Relaxed crystal structures

FeSbTe (P21/c), relaxed in rev-vdW-DF2:
{"group": "P2_1/c", "cell": {"a": 6.504, "b": 6.353, "c": 6.53, "beta": 114.79}, "sites": [["Fe", "4e", 0.2233, -0.0008, 0.2102], ["Sb", "4e", 0.3616, 0.1452, 0.6204], ["Te", "4e", 0.1499, 0.6405, 0.3288]]}

TeSeBr (P-1), relaxed in r2SCAN+rVV10:
{"group": "P-1", "cell": {"a": 3.875, "b": 7.245, "c": 8.15, "alpha": 58.77, "beta": 76.94, "gamma": 74.34}, "sites": [["Te", "2i", 0.1225, 0.4565, 0.2493], ["Se", "2i", 0.1836, 0.7705, 0.8021], ["Br", "2i", 0.4731, 0.2326, 0.7433]]}

TeSeCl (C2/m), relaxed in r2SCAN+rVV10:
{"group": "C2/m", "cell": {"a": 15.332, "b": 3.756, "c": 7.339, "beta": 125.52}, "sites": [["Te", "4i", 0.1186, 0, -0.0478], ["Se", "4i", 0.3676, 0, 0.2818], ["Cl", "4i", 0.3592, 0, 0.7476]]}
